Relaxed crystal structures

InSnTe2 (R-3m), relaxed in r2SCAN:
{"group": "R-3m", "cell": {"a": 4.443, "c": 21.936}, "sites": [["In", "3a", 0, 0, 0], ["Sn", "3b", 0, 0, 0.5], ["Te", "6c", 0, 0, 0.2507]]}

RhInSn2 (Cmce), relaxed in r2SCAN:
{"group": "Cmce", "cell": {"a": 17.743, "b": 6.319, "c": 6.335}, "sites": [["Rh", "8d", 0.0879, 0, 0], ["In", "8f", 0, 0.2229, 0.2763], ["Sn", "16g", 0.1704, 0.3237, 0.1777]]}

Rh8In4Ga4H (P4/mmm), no spin, relaxed in r2SCAN:
{"group": "P4/mmm", "cell": {"a": 6.064, "c": 6.613}, "sites": [["Rh", "2g", 0, 0, 0.2715], ["Rh", "2h", 0.5, 0.5, 0.2815], ["Rh", "4i", 0, 0.5, 0.2755], ["In", "4j", 0.258, 0.258, 0], ["Ga", "4k", 0.2491, 0.2491, 0.5], ["H", "1a", 0, 0, 0]]}

Rh2InGa (P4/mmm), relaxed in revTPSS:
{"group": "P4/mmm", "cell": {"a": 2.99, "c": 6.612}, "sites": [["Rh", "2g", 0, 0, 0.2755], ["In", "1c", 0.5, 0.5, 0], ["Ga", "1d", 0.5, 0.5, 0.5]]}

Rh2InAl (P4/mmm), relaxed in r2SCAN:
{"group": "P4/mmm", "cell": {"a": 3.001, "c": 6.596}, "sites": [["Rh", "2g", 0, 0, 0.2765], ["In", "1c", 0.5, 0.5, 0], ["Al", "1d", 0.5, 0.5, 0.5]]}

Ir2InGa (P4/mmm), relaxed in r2SCAN:
{"group": "P4/mmm", "cell": {"a": 2.989, "c": 6.851}, "sites": [["Ir", "2g", 0, 0, 0.2779], ["In", "1c", 0.5, 0.5, 0], ["Ga", "1d", 0.5, 0.5, 0.5]]}

Pd16In8Ga8H (Amm2), no spin, relaxed in r2SCAN:
{"group": "Amm2", "cell": {"a": 9.033, "b": 8.4, "c": 14.546}, "sites": [["Ga", "4c", 0.2569, 0, 0.0001], ["Ga", "4c", 0.2587, 0, 0.5], ["Ga", "8f", 0.2505, 0.249, 0.2488], ["In", "2a", 0, 0, 0.1648], ["In", "2a", 0, 0, 0.6632], ["In", "4d", 0, 0.2321, 0.4205], ["In", "2b", 0.5, 0, 0.833], ["In", "2b", 0.5, 0, 0.3325], ["In", "4e", 0.5, 0.2504, 0.0831], ["Pd", "4c", 0.3414, 0, 0.1663], ["Pd", "4c", 0.3402, 0, 0.6675], ["Pd", "8f", 0.3408, 0.25, 0.4157], ["Pd", "4c", 0.1616, 0, 0.8319], ["Pd", "4c", 0.1615, 0, 0.3317], ["Pd", "8f", 0.1601, 0.2499, 0.0825], ["H", "2a", 0, 0, 0.8958]]}

Pd2InAl (P4/mmm), relaxed in r2SCAN:
{"group": "P4/mmm", "cell": {"a": 3.065, "c": 6.74}, "sites": [["Pd", "2g", 0, 0, 0.2828], ["In", "1c", 0.5, 0.5, 0], ["Al", "1d", 0.5, 0.5, 0.5]]}

Pd2InAl (P63/mmc), relaxed in r2SCAN:
{"group": "P6_3/mmc", "cell": {"a": 4.232, "c": 8.699}, "sites": [["Pd", "4f", "1/3", "2/3", 0.5854], ["In", "2c", "1/3", "2/3", 0.25], ["Al", "2a", 0, 0, 0]]}

Pd2InAl (P4/mmm), relaxed in r2SCAN:
{"group": "P4/mmm", "cell": {"a": 3.102, "c": 13.167}, "sites": [["Pd", "1a", 0, 0, 0], ["Pd", "2g", 0, 0, 0.278], ["Pd", "1b", 0, 0, 0.5], ["In", "2h", 0.5, 0.5, 0.1361], ["Al", "2h", 0.5, 0.5, 0.3856]]}
